Relaxed point defects in Ge3N4 (Fd-3m)

Each is one defect in a periodic cell, named by the atoms that it adds and removes. Nearby atoms may have rearranged, and its site needn't be the most stable one. Unless it was free, the lattice is the bulk crystal's, which may come from another functional.

Ga in place of one Ge atom (GaGe35N48, charge +1), loosely relaxed in r2SCAN:
84
Lattice="-8.215 -4.1075 4.1075 -4.1075 4.1075 8.215 -4.1075 8.215 -4.1075" pbc="T T T"
Ge -4.134 6.158 -2.055
N -6.142 6.2 -1.966
N -10.162 3.993 -0.108
N -4.15 6.262 -0.065
Ge -2.035 2.065 0.01
Ge -8.205 4.095 -0.025
Ge -6.17 6.179 0.022
N -6.113 8.149 -0.049
N -4.028 1.987 0.079
N -6.197 4.186 0.054
N -8.184 6.08 0.124
Ga -11.366 5.029 0.978
Ge -7.215 9.215 1.023
Ge -7.193 1.043 1.052
N -8.041 4.106 1.94
N -4.048 0.058 2.006
N -10.337 1.965 1.959
N -2.117 1.986 2
Ge -6.112 4.104 2.032
N -6.228 6.098 1.997
N -8.272 -0.05 2.129
Ge -10.255 0.004 2.053
Ge -2.08 -0.026 2.056
N -6.068 2.108 2.13
Ge -4.087 2.05 2.071
N -12.503 3.975 2.095
N -4.154 4.046 2.128
Ge -8.227 6.058 2.125
N -8.349 8.084 2.131
N -10.202 5.59 2.45
Ge -9.168 3.034 2.957
Ge -5.141 -1.042 3.115
Ge -5.11 7.181 3.061
N -10.292 4.448 3.558
N -8.299 -1.964 4.029
N -6.093 4.059 4.04
Ge -12.333 4.159 4.006
N -10.197 8.211 4.038
N -10.204 -0.049 4.051
Ge -8.213 -0.024 4.12
Ge -6.166 2.085 4.091
N -4.186 2.12 4.055
Ge -4.106 4.117 4.118
N -8.277 6.258 4.087
Ge -8.161 8.224 4.098
N -6.196 8.283 4.147
N -6.229 0.047 4.232
N -8.151 1.993 4.168
N -12.246 6.125 4.193
N -8.15 10.196 4.161
Ge -10.264 6.33 4.252
Ge -11.297 1.045 5.123
Ge -7.18 5.154 5.141
Ge -11.334 9.268 5.151
N -12.195 4.18 6.024
N -8.114 0.063 6.111
Ge -8.248 2.095 6.139
N -6.244 2.077 6.091
N -4.035 4.187 6.097
N -10.337 6.103 6.134
N -8.138 8.288 6.085
Ge -6.147 0.208 6.204
N -10.205 2.173 6.198
N -8.332 4.067 6.2
N -14.335 6.189 6.211
Ge -12.371 6.152 6.155
N -6.094 6.238 6.229
N -12.387 8.134 6.208
Ge -14.379 8.207 6.178
Ge -10.291 4.161 6.345
Ge -9.242 -1.025 7.19
Ge -5.118 3.119 7.206
Ge -9.201 7.212 7.214
N -8.293 2.134 8.132
N -12.37 6.204 8.128
Ge -10.262 2.045 8.245
N -10.195 4.045 8.213
Ge -8.202 4.113 8.238
Ge -14.37 6.17 8.205
N -10.333 0.073 8.281
N -12.238 2.001 8.284
N -6.247 4.18 8.272
N -10.328 1.988 10.214
Ge -12.318 2.065 10.291

Ga in place of one Ge atom (GaGe35N48, charge +3), loosely relaxed in r2SCAN:
84
Lattice="-8.215 -4.1075 4.1075 -4.1075 4.1075 8.215 -4.1075 8.215 -4.1075" pbc="T T T"
Ge -4.101 6.201 -2.065
N -6.081 6.236 -1.988
Ge -2.117 4.125 -1.837
N -10.206 4.076 -0.059
N -4.166 6.228 -0.073
N -6.073 8.158 -0.068
Ge -2.05 2.032 0.033
Ge -8.234 4.108 0.02
Ge -6.145 6.104 -0.021
N -4.033 1.972 0.081
N -6.251 4.12 0.054
N -8.128 6.136 0.127
Ge -7.214 1.013 1.018
Ge -11.281 5.17 1.024
Ge -7.044 9.388 0.952
N -10.343 1.926 1.916
N -6.169 5.956 1.932
Ge -2.061 -0.005 2.045
N -4.038 0.054 1.999
N -2.128 1.972 2.01
Ge -6.155 4.03 2.046
N -8.154 4.139 1.992
N -8.342 -0.064 2.101
Ge -4.111 2.029 2.06
N -6.102 2.075 2.136
N -4.173 4.007 2.134
N -12.371 4.066 2.123
Ge -8.12 6.113 2.127
N -10.129 6.289 2.129
N -7.493 8.168 2.401
Ge -5.058 7.041 2.938
Ge -5.125 -1.013 3.107
Ge -9.237 3.045 3.067
N -6.508 8.258 3.384
N -8.287 -1.971 4.047
N -10.306 8.13 4.035
N -10.203 -0.072 4.128
Ge -8.221 0 4.114
Ge -6.161 2.039 4.13
N -4.174 2.113 4.054
N -6.097 4.019 4.053
Ge -12.311 4.108 4.098
Ge -4.119 4.107 4.12
Ge -10.254 6.122 4.104
N -8.281 6.215 4.062
N -6.208 0.063 4.235
N -8.153 1.97 4.18
N -10.336 4.149 4.157
N -12.248 6.096 4.167
N -8.168 10.215 4.176
Ga -8.432 8.218 4.325
Ge -7.184 5.124 5.136
Ge -11.331 9.285 5.145
Ge -11.317 1.024 5.173
N -8.234 0.072 6.096
N -6.207 1.939 6.113
N -12.253 4.165 6.074
N -4.052 4.196 6.098
N -10.333 6.087 6.082
Ge -12.301 6.218 6.146
Ge -6.377 -0.018 6.225
N -10.224 2.135 6.237
Ge -8.247 2.075 6.158
N -8.277 4.039 6.231
Ge -10.258 4.112 6.169
N -6.112 6.275 6.209
N -14.255 6.365 6.172
N -8.141 8.3 6.199
N -12.376 8.202 6.253
Ge -9.279 -1.024 7.21
Ge -5.135 3.091 7.186
Ge -9.251 7.145 7.224
N -8.295 2.135 8.142
N -10.213 4.053 8.146
Ge -14.448 6.212 8.123
N -12.449 6.187 8.129
Ge -10.274 2.079 8.219
Ge -8.223 4.107 8.223
N -10.348 0.1 8.282
N -12.267 1.994 8.283
N -6.23 4.176 8.278
N -10.35 2.032 10.21
Ge -10.261 0.077 10.264
Ge -12.345 2.068 10.269

Ga in place of one Ge atom (GaGe35N48, charge +2, atomic moments summing to 0.8 μB), loosely relaxed in r2SCAN:
84
Lattice="-8.215 -4.1075 4.1075 -4.1075 4.1075 8.215 -4.1075 8.215 -4.1075" pbc="T T T"
Ge -4.098 6.2 -2.064
Ge -6.154 8.211 -2.055
N -6.077 6.233 -1.992
Ge -2.111 4.127 -1.841
N -10.2 4.071 -0.064
N -4.161 6.228 -0.075
N -6.065 8.145 -0.078
Ge -2.044 2.034 0.032
Ge -8.228 4.108 0.019
Ge -6.145 6.117 -0.021
N -4.028 1.972 0.08
N -6.243 4.123 0.054
N -8.123 6.132 0.124
Ge -7.21 1.017 1.013
Ge -11.272 5.164 1.023
Ge -7.04 9.36 0.962
N -10.34 1.927 1.917
N -6.165 5.965 1.935
N -4.03 0.053 1.997
N -2.12 1.972 2.004
Ge -6.149 4.035 2.04
N -8.146 4.142 1.991
N -8.334 -0.063 2.099
Ge -4.101 2.029 2.062
N -6.094 2.076 2.135
N -4.166 4.008 2.132
N -12.359 4.067 2.119
Ge -8.118 6.12 2.125
N -10.126 6.287 2.13
N -7.517 8.163 2.398
Ge -5.064 7.069 2.938
Ge -5.116 -1.018 3.107
Ge -9.232 3.05 3.063
N -6.5 8.267 3.414
N -8.279 -1.972 4.044
N -10.294 8.131 4.032
N -10.197 -0.071 4.125
Ge -8.215 -0.001 4.112
Ge -6.151 2.038 4.128
N -4.164 2.108 4.056
N -6.089 4.019 4.052
Ge -12.306 4.107 4.096
N -10.329 4.148 4.149
Ge -4.111 4.107 4.117
Ge -10.253 6.122 4.102
N -8.281 6.208 4.06
N -6.201 0.062 4.232
N -8.146 1.97 4.177
N -12.242 6.094 4.166
N -8.161 10.221 4.18
Ga -8.413 8.215 4.31
Ge -7.184 5.125 5.131
Ge -11.321 9.279 5.143
Ge -11.314 1.031 5.168
N -8.227 0.07 6.094
N -6.202 1.94 6.111
N -12.239 4.176 6.069
N -4.046 4.194 6.095
N -10.324 6.088 6.081
Ge -12.295 6.204 6.15
Ge -6.368 -0.021 6.225
N -10.214 2.134 6.233
Ge -8.241 2.074 6.157
N -8.272 4.038 6.229
Ge -10.261 4.111 6.16
N -6.106 6.274 6.207
N -14.252 6.357 6.171
N -12.371 8.198 6.249
N -8.134 8.299 6.192
Ge -9.27 -1.032 7.212
Ge -5.126 3.088 7.191
Ge -9.245 7.15 7.218
N -8.289 2.134 8.141
N -10.208 4.053 8.143
Ge -14.442 6.201 8.125
N -12.441 6.191 8.128
Ge -10.271 2.078 8.214
Ge -8.217 4.107 8.222
N -10.342 0.099 8.279
N -12.265 1.998 8.277
N -6.225 4.177 8.278
N -10.345 2.03 10.206
Ge -10.249 0.071 10.262
Ge -12.339 2.068 10.264

Ga in place of one Ge atom (GaGe77N104, charge -1), relaxed in r2SCAN:
182
Lattice="12.3225 4.1075 0 4.1075 0 12.3225 0 -12.3225 4.1075" pbc="T T T"
Ge 9.235 1.025 1.03
N 1.989 -2.122 1.99
N 10.197 -2.113 1.984
N 4.175 0.066 1.988
N 12.389 0.069 1.986
N 4.043 -4.174 2.122
Ge 2.053 -4.102 2.054
Ge 8.21 -2.052 2.052
N 6.225 -1.989 2.121
N 8.139 -0.068 2.121
Ge 6.152 0.001 2.053
N 10.32 2.106 2.125
Ge 12.319 2.066 2.058
Ge 7.191 -5.134 3.081
Ge 3.078 -1.023 3.078
Ge 11.296 -1.025 3.081
N 6.231 -8.279 4.039
N 4.044 -6.095 4.04
N 12.226 -6.064 4.01
N 2.122 -4.176 4.043
N 10.321 -4.16 4.035
N 8.143 -1.984 4.04
N 6.224 -0.066 4.043
Ge 6.156 -10.268 4.108
Ge 8.22 -8.214 4.107
Ge 2.053 -6.166 4.107
Ge 10.281 -6.158 4.103
Ge 4.107 -4.109 4.107
Ge 12.318 -4.119 4.103
Ge 6.159 -2.052 4.107
Ge 8.209 0.001 4.109
Ge 10.265 2.052 4.11
N 12.251 2.106 4.055
N 4.176 -10.331 4.172
N 10.199 -8.151 4.172
N 1.989 -8.146 4.172
N 8.283 -6.227 4.173
N 6.095 -4.041 4.174
N 4.173 -2.122 4.176
N 12.389 -2.121 4.173
N 1.989 0.065 4.176
N 10.196 0.062 4.176
N 8.275 1.986 4.179
Ga 1.027 -11.294 5.135
Ge 5.14 -7.185 5.136
Ge 9.238 -3.078 5.131
Ge 5.136 1.03 5.14
Ge 13.347 1.022 5.136
N 6.093 -10.335 6.094
N 8.282 -8.148 6.094
N 1.987 -6.23 6.094
N 10.201 -6.226 6.095
N 4.176 -4.042 6.095
N 12.388 -4.04 6.095
N 6.094 -2.122 6.096
N 8.28 0.066 6.097
N 10.199 1.984 6.099
Ge 4.096 -10.264 6.166
N 4.056 -8.266 6.233
Ge 2.058 -8.227 6.164
Ge 10.28 -8.219 6.165
Ge 8.223 -6.162 6.16
N 6.234 -6.092 6.227
N 8.149 -4.172 6.228
Ge 6.164 -4.109 6.161
Ge 4.107 -2.053 6.163
Ge 12.323 -2.061 6.16
N 2.121 -1.99 6.227
N 10.334 -1.987 6.228
N 4.042 -0.068 6.231
N 12.256 -0.073 6.229
Ge 2.054 0.001 6.156
Ge 10.269 -0.002 6.161
Ge 8.214 2.053 6.166
N 2.151 -10.172 6.257
N 12.226 -8.311 6.258
Ge 7.187 -9.241 7.186
Ge 3.079 -5.137 7.186
Ge 11.299 -5.138 7.184
Ge 7.186 -1.026 7.192
N 8.149 -6.094 8.149
N 6.229 -4.176 8.145
N 4.04 -1.989 8.148
N 12.256 -1.988 8.149
N 10.339 -0.067 8.145
Ge 2.058 -10.264 8.203
N 4.056 -10.196 8.164
N 2.125 -8.266 8.162
N 10.321 -8.286 8.162
Ge 4.11 -8.212 8.219
Ge 12.319 -8.219 8.203
Ge 6.164 -6.161 8.215
Ge 8.217 -4.108 8.213
Ge 10.27 -2.055 8.213
Ge 4.107 0.001 8.22
Ge 12.323 -0.002 8.212
Ge 14.376 2.055 8.213
N 6.1 -8.145 8.287
N 4.177 -6.222 8.284
N 12.388 -6.226 8.282
N 10.203 -4.042 8.28
N 8.284 -2.122 8.278
N 6.093 0.067 8.285
N 14.309 0.067 8.281
N 12.389 1.986 8.279
Ge 9.239 -7.19 9.245
Ge 5.137 -3.082 9.239
Ge 13.353 -3.077 9.245
Ge 9.245 1.024 9.239
N 4.176 -8.143 10.208
N 12.39 -8.148 10.2
N 6.096 -6.224 10.204
N 14.31 -6.227 10.201
N 8.284 -4.044 10.199
N 10.206 -2.122 10.199
N 4.171 0.065 10.199
N 12.388 0.068 10.199
N 14.308 1.989 10.2
N 6.23 -10.201 10.344
N 8.146 -8.281 10.341
Ge 6.161 -8.213 10.273
Ge 4.108 -6.156 10.27
Ge 12.323 -6.162 10.26
N 10.333 -6.094 10.334
N 4.039 -4.171 10.334
N 12.255 -4.172 10.334
Ge 10.27 -4.108 10.266
Ge 8.217 -2.055 10.266
N 6.232 -2 10.322
N 14.443 -1.98 10.337
N 8.161 -0.07 10.321
Ge 6.163 -0.003 10.281
Ge 14.376 0.004 10.269
N 10.335 2.122 10.333
Ge 12.32 2.056 10.268
Ge 3.08 -9.243 11.296
Ge 11.297 -9.24 11.292
Ge 7.188 -5.129 11.297
Ge 11.291 -1.023 11.295
Ge 15.406 3.085 11.299
N 12.254 -6.094 12.249
N 6.257 -0.095 12.226
Ge 6.161 -10.268 12.332
N 8.15 -10.2 12.258
N 6.229 -8.278 12.258
N 14.441 -8.282 12.252
Ge 8.214 -8.214 12.324
Ge 10.27 -6.161 12.319
N 4.04 -6.086 12.253
N 10.338 -4.177 12.254
Ge 4.107 -4.098 12.323
Ge 12.322 -4.107 12.318
Ge 6.165 -2.04 12.32
N 8.163 -2 12.251
Ge 14.375 -2.048 12.322
N 14.44 -0.062 12.255
Ge 8.202 -0.002 12.318
N 12.253 2.119 12.254
N 4.174 -10.335 12.39
N 10.202 -8.148 12.388
N 8.283 -6.225 12.389
N 6.094 -4.038 12.39
N 14.307 -4.035 12.383
N 4.172 -2.12 12.388
N 12.386 -2.118 12.386
N 10.199 0.068 12.388
Ge 5.131 -7.182 13.347
Ge 13.346 -7.186 13.343
Ge 9.244 -3.084 13.346
N 6.096 -10.333 14.31
N 8.283 -8.146 14.309
N 10.204 -6.227 14.307
N 12.384 -4.037 14.304
Ge 4.103 -10.264 14.387
N 4.035 -8.266 14.428
N 12.255 -8.281 14.44
Ge 10.27 -8.214 14.377
Ge 8.215 -6.159 14.377
N 6.229 -6.091 14.441
N 14.427 -6.089 14.427
Ge 14.373 -4.103 14.373
Ge 7.185 -9.243 15.407

One interstitial H atom (Ge12HN16), relaxed in r2SCAN with the lattice free:
29
Lattice="4.1101 -4.1032 -0.0294 4.146 4.139 0.0071 -0.0225 0.0364 8.4314" pbc="T T T"
N 4.202 1.963 0.028
H 6.403 -0.567 0.632
Ge 1.023 0.988 1.076
N 4.171 0.086 1.992
N 6.088 2.023 2.004
Ge 4.055 2.105 2.049
N 6.2 -1.959 2.143
N 8.123 -0.028 2.16
Ge 6.078 0.134 2.4
Ge 3.068 -1.023 3.106
N 4.042 2.124 4.117
N 4.158 -2.124 4.24
N 6.223 -0.045 4.235
Ge 2.053 2.012 4.202
Ge 4.166 4.109 4.206
N 1.993 0.033 4.262
Ge 5.108 1.061 5.311
N 0.074 0.047 6.181
N 1.98 1.953 6.186
Ge 4.089 -2.059 6.274
Ge 2.045 -0.022 6.296
N 2.094 -2.009 6.392
N 4.02 -0.067 6.382
Ge 3.15 3.024 7.182
N 6.12 0.015 8.241
N 4.022 -1.995 8.324
N 2.089 -0.059 8.334
Ge 4.076 0.003 8.389
Ge 6.184 2.089 8.415

One interstitial Fe atom (FeGe48N64, net moment 2 μB), relaxed in r2SCAN with the lattice free:
113
Lattice="-8.282 8.2704 -0.0089 0 -8.2616 -8.2616 -8.2826 -0.0095 8.271" pbc="T T T"
Ge -2.1 -6.155 -8.244
N -2.157 -6.266 -6.255
N -6.291 -2.131 -6.272
Ge -2.072 -8.254 -6.196
N -4.284 -4.229 -6.101
N -8.354 -0.06 -6.135
Ge -5.174 -1.03 -5.171
Ge -1.024 -5.208 -5.123
N -4.221 -6.137 -4.193
N -6.163 -4.206 -4.192
Ge -2.1 -2.087 -4.176
N -8.355 -1.992 -4.199
N -10.286 -0.062 -4.206
Ge -4.158 -4.138 -4.125
N -2.157 -4.075 -4.065
Ge -10.354 -2.063 -4.128
N -4.092 -2.138 -4.054
Ge -8.277 0.011 -4.139
N -6.271 0.07 -4.075
Ge -6.203 2.063 -4.132
N -8.203 1.98 -4.049
Ge -7.243 -3.088 -3.112
Ge -11.392 1.038 -3.107
N -2.138 -2.136 -2.15
N -8.204 0.107 -2.176
N -6.287 -6.271 -2.132
N -4.065 -4.07 -2.141
Ge -2.072 -4.135 -2.076
N -10.441 -2.119 -2.142
Ge -4.134 -2.058 -2.08
Ge -6.203 0.013 -2.082
N -6.271 2.006 -2.139
Ge -8.277 2.07 -2.08
N -8.338 -4.236 -2.042
Ge -10.377 -4.113 -2.023
N -6.119 -1.992 -2.026
N -12.502 -0.061 -2.008
N -4.204 -0.061 -2.008
N -10.286 2.137 -2.007
N -8.354 4.066 -2.009
Ge -5.114 -5.199 -1.062
Ge -9.321 -0.963 -1.106
Ge -1.057 -1.034 -1.035
Ge -5.174 3.103 -1.039
Ge -7.966 -4.354 -0.18
N -8.34 -6.192 -0.09
N -10.524 -4.211 -0.061
N -12.563 -1.97 -0.099
N -4.208 -1.99 -0.079
N -8.147 -1.943 -0.126
N -14.443 -0.062 -0.076
N -6.119 -0.043 -0.077
N -8.355 2.13 -0.077
N -10.291 4.064 -0.078
Ge -6.212 -2.024 -0.045
Ge -12.44 0.008 -0.009
Ge -4.134 0.011 -0.011
Ge -10.354 2.059 -0.006
Ge -8.293 4.131 -0.008
Ge -6.245 6.213 -0.02
N -6.164 -4.072 0.065
N -10.441 0.073 0.05
N -2.138 0.082 0.067
N -12.348 1.993 0.058
N -4.092 1.985 0.069
N -6.291 4.203 0.062
N -8.23 6.135 0.057
Ge -11.613 -3.105 1.036
Fe -9.207 -3.031 0.962
Ge -15.521 1.013 1.046
Ge -7.243 1.043 1.019
Ge -11.399 5.167 1.026
N -6.164 -2.134 2.003
Ge -10.377 -0.046 2.044
N -12.371 0.078 1.991
N -4.065 0.072 2.001
N -10.419 1.981 1.993
N -8.231 4.198 1.994
N -10.524 -2.007 2.142
N -14.402 2.109 2.135
Ge -12.415 2.054 2.071
N -6.163 2.123 2.137
Ge -4.158 2.056 2.069
Ge -14.499 4.091 2.102
N -12.49 4.053 2.139
Ge -6.246 4.119 2.073
Ge -8.293 6.201 2.061
N -10.291 6.271 2.128
N -8.158 -4.225 2.156
N -8.338 -0.027 2.167
Ge -7.966 -1.889 2.285
Ge -5.114 -1.007 3.13
Ge -9.339 3.097 3.095
N -8.34 -1.979 4.123
N -10.297 -0.081 4.058
N -12.486 2.126 4.067
Ge -6.216 2.057 4.136
N -14.402 4.058 4.083
Ge -12.415 4.122 4.139
Ge -8.331 0.037 4.173
N -6.287 0.063 4.202
N -8.23 1.995 4.197
N -10.419 4.2 4.212
N -12.348 6.134 4.2
Ge -11.397 1.028 5.165
Ge -15.521 5.146 5.179
N -8.229 0.059 6.133
N -12.371 4.202 6.115
Ge -6.216 -0.002 6.195
Ge -8.331 2.02 6.156
Ge -12.44 6.201 6.184
N -10.297 2.134 6.274
N -14.443 6.268 6.255

One interstitial Na atom (Ge48N64Na), relaxed in r2SCAN with the lattice free:
113
Lattice="-8.2856 8.2855 -0.0416 0 -8.2439 -8.244 -8.244 0 8.244" pbc="T T T"
N -6.269 -2.078 -6.309
N -2.068 -6.267 -6.21
Ge -6.195 -4.073 -6.233
N -4.228 -4.107 -6.2
Ge -8.266 -2.019 -6.225
Ge -10.319 0.052 -6.218
N -8.325 -0.022 -6.141
Ge -5.154 -1.01 -5.193
Ge -0.827 -5.337 -4.969
N -4.194 -6.082 -4.224
N -6.123 -4.154 -4.225
Ge -10.327 -2.019 -4.164
N -8.321 -1.979 -4.219
N -10.243 -0.022 -4.223
Ge -4.141 -4.101 -4.126
N -4.043 -2.121 -4.073
Ge -8.224 -0.031 -4.122
N -6.228 0.064 -4.067
N -2.068 -4.097 -4.039
N -8.089 1.925 -3.987
Ge -11.359 1.093 -3.155
Ge -7.214 -3.068 -3.112
N -6.263 -6.214 -2.161
N -10.411 -2.078 -2.167
Ge -10.335 -4.073 -2.093
N -4.042 -4.049 -2.144
Ge -4.108 -2.056 -2.067
N -2.115 -2.122 -2.143
N -12.485 0.018 -2.08
Ge -6.166 0.003 -2.065
N -8.169 0.064 -2.126
N -6.229 2.005 -2.127
Ge -10.319 4.155 -2.114
N -8.327 -4.154 -2.022
N -6.106 -1.989 -2.004
N -4.175 -0.058 -2.004
Ge -8.224 2.06 -2.031
N -10.243 2.161 -2.04
N -8.325 4.079 -2.04
Ge -5.155 -5.135 -1.053
Ge -9.296 -1.01 -1.052
Ge -1.029 -1.009 -1.053
Ge -5.154 3.131 -1.052
N -12.566 -1.842 -0.22
N -8.326 -6.082 -0.092
N -10.301 -4.106 -0.126
N -4.173 -1.991 -0.071
N -6.106 -0.058 -0.073
N -14.426 0.018 -0.14
Ge -12.43 0.113 -0.084
N -8.321 2.157 -0.083
N -10.258 4.094 -0.114
Ge -8.228 -4.102 -0.039
Ge -6.169 -2.056 -0.006
Ge -4.108 0.005 -0.006
N -10.411 0.105 0.016
N -12.333 2.062 0.013
Ge -10.327 2.102 -0.043
Ge -8.266 4.163 -0.043
N -6.269 4.247 0.016
N -8.225 6.169 0.013
N -6.246 -4.049 0.06
N -8.175 -2.121 0.059
N -2.115 0.081 0.06
N -4.043 2.011 0.059
Ge -11.542 -2.866 0.804
Ge -15.5 1.093 0.987
Ge -7.214 1.05 1.006
Ge -11.357 5.193 0.989
N -12.33 0.105 1.935
N -10.396 2.031 1.95
N -8.195 4.232 1.95
Na -10.307 -4.101 2.038
N -8.141 -4.097 2.034
N -6.246 -2.122 1.987
Ge -8.228 -2.023 2.04
N -10.301 -1.936 2.044
Ge -10.335 0.031 2.011
N -4.042 0.082 1.987
Ge -12.389 2.102 2.019
Ge -4.141 2.064 2.039
Ge -14.46 4.155 2.026
N -8.327 -0.04 2.092
N -14.386 2.161 2.103
N -6.123 2.163 2.092
N -12.46 4.094 2.087
N -10.258 6.296 2.087
Ge -9.298 3.134 3.048
Ge -5.155 -1.009 3.073
N -8.326 -1.97 4.02
N -10.254 -0.04 4.019
N -12.429 2.157 4.025
N -14.386 4.079 4.021
Ge -10.306 -2.023 4.118
Ge -8.26 0.036 4.085
Ge -14.377 2.06 4.122
Ge -6.2 2.097 4.085
Ge -12.389 4.163 4.08
N -12.333 6.169 4.12
N -6.263 0.099 4.152
N -8.196 2.032 4.15
N -10.396 4.232 4.151
Ge -11.339 1.05 5.132
Ge -15.5 5.195 5.089
Ge -6.202 0.038 6.144
N -8.194 0.099 6.083
Ge -8.26 2.097 6.146
N -12.33 4.247 6.077
Ge -12.43 6.266 6.069
N -10.254 2.163 6.222
N -14.426 6.321 6.164
Ge -10.306 2.064 8.204
Ge -14.521 6.266 8.16
